Relaxed structures: InAs/In0.8125Ga0.1875As0.375P0.625 on In0.81Al0.19As(001)

Each layer is strained to the substrate's lattice, and an alloy is one quasirandom cell.

Bulk In0.8125Ga0.1875As0.375P0.625, strained in its (001) plane (6 As, 3 Ga, 13 In and 10 P atoms), relaxed in r2SCAN+rVV10:
32
Lattice="8.4938 0 0 0 8.4938 0 0 0 11.465" pbc="T T T"
In 4.336 8.462 0.648
In 8.411 0.008 0.703
In 8.414 4.239 0.712
In 4.335 4.286 0.653
As 2.142 0.008 2.085
As 2.134 4.237 2.118
P 6.368 4.338 2.246
P 6.356 8.409 2.219
Ga 6.381 6.392 3.543
In 6.343 2.11 3.599
In 2.104 6.387 3.599
In 2.151 2.103 3.659
As 4.353 6.369 4.954
As 8.384 6.467 5.034
P 4.271 2.124 5.076
As 8.466 2.023 5.156
In 4.279 0.004 6.487
In 4.288 4.241 6.492
In 8.457 4.283 6.528
Ga 8.447 8.454 6.537
P 2.03 8.49 7.801
P 2.137 4.24 7.883
P 6.451 8.404 7.905
P 6.359 4.339 7.986
Ga 6.344 6.387 9.242
In 2.103 2.101 9.31
In 6.386 2.108 9.289
In 2.156 6.386 9.262
P 4.368 6.386 10.606
As 8.385 6.368 10.639
P 4.271 2.117 10.718
P 8.467 2.125 10.751

A superlattice of the two layers (35 As, 4 Ga, 44 In and 13 P atoms), relaxed in r2SCAN:
96
Lattice="8.4938 0 0 0 8.4938 0 0 0 35.7356" pbc="T T T"
In 4.281 0.018 0.797
In 4.281 4.229 0.802
In 8.463 4.265 0.826
In 8.464 8.473 0.819
As 2.132 4.263 2.316
As 2.132 8.477 2.312
As 6.366 0.007 2.38
As 6.365 4.239 2.385
In 2.123 2.123 3.845
In 6.373 2.122 3.918
In 2.136 6.371 3.877
In 6.362 6.371 3.903
As 0.021 2.123 5.421
As 4.229 2.123 5.42
As 0.009 6.37 5.416
As 4.242 6.37 5.436
In 4.243 0.004 6.964
In 0.006 4.248 6.958
In 4.243 4.242 6.966
In 0.006 8.492 6.957
As 6.374 0 8.495
As 2.122 4.248 8.503
As 6.374 4.246 8.498
As 2.122 8.492 8.5
In 2.122 2.121 10.033
In 6.372 2.122 10.037
In 2.123 6.372 10.037
In 6.373 6.371 10.04
As 0.004 2.12 11.572
As 4.243 2.121 11.57
As 0.006 6.373 11.58
As 4.242 6.372 11.575
In 0.012 0.004 13.12
In 4.235 0.002 13.114
In 0.013 4.242 13.108
In 4.234 4.245 13.106
As 6.367 0.001 14.632
As 6.37 4.247 14.618
As 2.126 0.013 14.679
As 2.124 4.234 14.667
In 2.13 2.129 16.244
In 6.363 2.131 16.154
In 2.121 6.365 16.195
In 6.371 6.364 16.154
As 4.29 2.141 17.75
As 8.45 2.13 17.728
As 4.264 6.355 17.704
As 8.475 6.366 17.707
In 4.319 8.473 19.235
In 8.422 8.485 19.243
In 4.316 4.271 19.295
In 8.424 4.258 19.261
As 2.127 0.027 20.666
As 2.106 4.223 20.722
P 6.388 4.346 20.815
P 6.367 8.4 20.767
Ga 6.386 6.396 22.109
In 6.355 2.105 22.152
In 2.098 6.395 22.166
In 2.134 2.1 22.259
As 4.354 6.371 23.51
P 4.281 2.124 23.629
As 8.381 6.471 23.601
As 8.451 2.021 23.736
In 4.283 0.006 25.04
In 4.291 4.241 25.046
In 8.452 4.288 25.09
Ga 8.442 8.451 25.099
P 2.028 8.491 26.345
P 2.137 4.24 26.434
P 6.357 4.34 26.544
P 6.451 8.403 26.457
In 6.389 2.103 27.838
In 2.152 6.39 27.805
Ga 6.345 6.391 27.786
In 2.099 2.097 27.854
P 4.368 6.398 29.131
As 8.382 6.373 29.184
P 4.268 2.104 29.25
P 8.467 2.12 29.303
In 4.336 4.289 30.609
In 8.41 0.005 30.725
In 8.411 4.241 30.717
In 4.336 8.457 30.656
As 2.157 4.254 32.08
As 2.147 8.488 32.101
P 6.339 4.335 32.216
P 6.349 8.405 32.237
Ga 6.356 6.366 33.53
In 2.187 2.129 33.613
In 6.318 2.128 33.591
In 2.129 6.365 33.61
As 4.365 6.368 35.003
As 8.37 6.365 34.981
P 4.26 2.125 35.094
As 8.492 2.125 35.059
